Relaxed surfaces of MnAlCu4Ba4 (P2/m)

Miller indices refer to the conventional cell with roughly a = 7.7 Å, b = 4.4 Å, c = 9.6 Å, beta = 90.0°. A slab's termination, or an adsorbate's site, needn't be the most stable one. Unless it was free, the lattice is the bulk crystal's, which may come from another functional.

A (001) slab (4 Al, 16 Ba, 16 Cu and 4 Mn atoms), relaxed in r2SCAN+rVV10:
40
Lattice="4.3283 0 0 0 15.2246 0 0 0 30.6137" pbc="T T F"
Ba 2.164 0.448 7.986
Ba 0 4.226 7.968
Ba 2.164 8.059 7.988
Ba 0 11.84 7.97
Cu 2.164 5.464 10.24
Cu 2.164 13.077 10.241
Cu 0 1.717 10.25
Cu 0 9.329 10.252
Mn 0 6.771 10.538
Mn 0 14.384 10.538
Al 2.164 2.964 10.622
Al 2.164 10.576 10.624
Cu 2.164 0.454 10.992
Cu 0 4.215 10.975
Cu 2.164 8.067 10.993
Cu 0 11.827 10.977
Ba 0 1.708 13.295
Ba 2.164 5.483 13.274
Ba 0 9.321 13.296
Ba 2.164 13.095 13.276
Ba 0 3.509 17.319
Ba 2.164 7.347 17.338
Ba 0 11.12 17.317
Ba 2.164 14.958 17.34
Cu 0 1.002 19.639
Cu 2.164 4.763 19.622
Cu 0 8.614 19.637
Cu 2.164 12.375 19.621
Al 2.164 2.253 19.992
Al 2.164 9.865 19.99
Mn 0 6.058 20.076
Mn 0 13.67 20.076
Cu 0 3.5 20.363
Cu 2.164 7.365 20.373
Cu 0 11.113 20.361
Cu 2.164 14.977 20.374
Ba 0 0.991 22.646
Ba 2.164 4.769 22.628
Ba 0 8.602 22.644
Ba 2.164 12.382 22.626
